Relaxed structures: Rh(111) on TiO2(100) (rutile structure)

The metal film is strained to fit the substrate, and the learned potential PET-MAD placed it. DFT then relaxed the substrate's upper half and the film's two nearest planes, with the rest of the film rigid.

The substrate's slab alone (48 O and 24 Ti atoms), relaxed in r2SCAN+rVV10:
72
Lattice="-4.5833 0 0 0 -17.711 0 0 0 28.5209" pbc="T T F"
O -2.967 -14.759 5.5
O -2.967 -11.807 5.5
O -2.967 -8.855 5.5
O -2.967 -5.904 5.5
O -2.967 -2.952 5.5
O -2.967 0 5.5
Ti -2.47 -16.235 6.474
Ti -2.47 -13.283 6.474
Ti -2.47 -10.331 6.474
Ti -2.47 -7.379 6.474
Ti -2.47 -4.427 6.474
Ti -2.47 -1.476 6.474
O -1.281 -14.76 7.274
O -1.281 -11.808 7.274
O -1.281 -8.856 7.274
O -1.281 -5.904 7.274
O -1.281 -2.952 7.274
O -1.281 -0.001 7.274
O -3.66 -16.235 7.854
O -3.66 -13.283 7.854
O -3.66 -10.331 7.854
O -3.66 -7.38 7.854
O -3.66 -4.428 7.854
O -3.66 -1.476 7.854
Ti -0.134 -14.758 8.718
Ti -0.134 -11.807 8.718
Ti -0.134 -8.855 8.718
Ti -0.134 -5.903 8.718
Ti -0.134 -2.951 8.718
Ti -0.134 0.001 8.718
O -0.897 -16.235 9.639
O -0.897 -13.283 9.639
O -0.897 -10.331 9.639
O -0.897 -7.38 9.639
O -0.897 -4.428 9.639
O -0.897 -1.476 9.639
O -3.198 -14.759 10.172
O -3.198 -11.807 10.172
O -3.198 -8.856 10.172
O -3.198 -5.904 10.172
O -3.198 -2.952 10.172
O -3.198 0 10.172
Ti -2.421 -16.235 11.079
Ti -2.421 -13.284 11.079
Ti -2.421 -10.332 11.079
Ti -2.421 -7.38 11.079
Ti -2.421 -4.428 11.079
Ti -2.421 -1.476 11.079
O -1.354 -14.759 11.932
O -1.354 -11.807 11.932
O -1.354 -8.855 11.932
O -1.354 -5.904 11.932
O -1.354 -2.952 11.932
O -1.354 0 11.932
O -3.557 -16.235 12.531
O -3.557 -13.283 12.531
O -3.557 -10.331 12.531
O -3.557 -7.38 12.531
O -3.557 -4.428 12.531
O -3.557 -1.476 12.531
Ti -0.171 -14.759 13.32
Ti -0.171 -11.807 13.32
Ti -0.171 -8.856 13.32
Ti -0.171 -5.904 13.32
Ti -0.171 -2.952 13.32
Ti -0.171 0 13.32
O -0.674 -16.235 14.291
O -0.674 -13.283 14.291
O -0.674 -10.332 14.291
O -0.674 -7.38 14.291
O -0.674 -4.428 14.291
O -0.674 -1.476 14.291

The strained film alone (56 Rh atoms), relaxed in r2SCAN+rVV10:
56
Lattice="-4.5833 0 0 0 -17.711 0 0 0 28.5209" pbc="T T F"
Rh -3.026 -16.496 16.527
Rh -0.734 -15.231 16.527
Rh -3.026 -13.966 16.527
Rh -0.734 -12.701 16.527
Rh -3.026 -11.436 16.527
Rh -0.734 -10.171 16.527
Rh -3.026 -8.905 16.527
Rh -0.734 -7.641 16.527
Rh -3.026 -6.375 16.527
Rh -0.734 -5.11 16.527
Rh -3.026 -3.845 16.527
Rh -0.734 -2.58 16.527
Rh -3.026 -1.315 16.527
Rh -0.734 -0.05 16.527
Rh -4.528 -16.495 18.742
Rh -2.236 -15.231 18.742
Rh -4.528 -13.965 18.742
Rh -2.236 -12.7 18.742
Rh -4.528 -11.435 18.742
Rh -2.236 -10.17 18.742
Rh -4.528 -8.905 18.742
Rh -2.236 -7.64 18.742
Rh -4.528 -6.375 18.742
Rh -2.236 -5.11 18.742
Rh -4.528 -3.845 18.742
Rh -2.236 -2.58 18.742
Rh -4.528 -1.315 18.742
Rh -2.236 -0.05 18.742
Rh -1.448 -16.494 20.944
Rh -3.739 -15.229 20.944
Rh -1.448 -13.964 20.944
Rh -3.739 -12.699 20.944
Rh -1.448 -11.434 20.944
Rh -3.739 -10.169 20.944
Rh -1.448 -8.904 20.944
Rh -3.739 -7.639 20.944
Rh -1.448 -6.374 20.944
Rh -3.739 -5.109 20.944
Rh -1.448 -3.844 20.944
Rh -3.739 -2.579 20.944
Rh -1.448 -1.314 20.944
Rh -3.739 -0.049 20.944
Rh -2.975 -16.494 23.131
Rh -0.684 -15.229 23.131
Rh -2.975 -13.964 23.131
Rh -0.684 -12.699 23.131
Rh -2.975 -11.434 23.131
Rh -0.684 -10.169 23.131
Rh -2.975 -8.904 23.131
Rh -0.684 -7.639 23.131
Rh -2.975 -6.374 23.131
Rh -0.684 -5.109 23.131
Rh -2.975 -3.844 23.131
Rh -0.684 -2.579 23.131
Rh -2.975 -1.314 23.131
Rh -0.684 -0.049 23.131
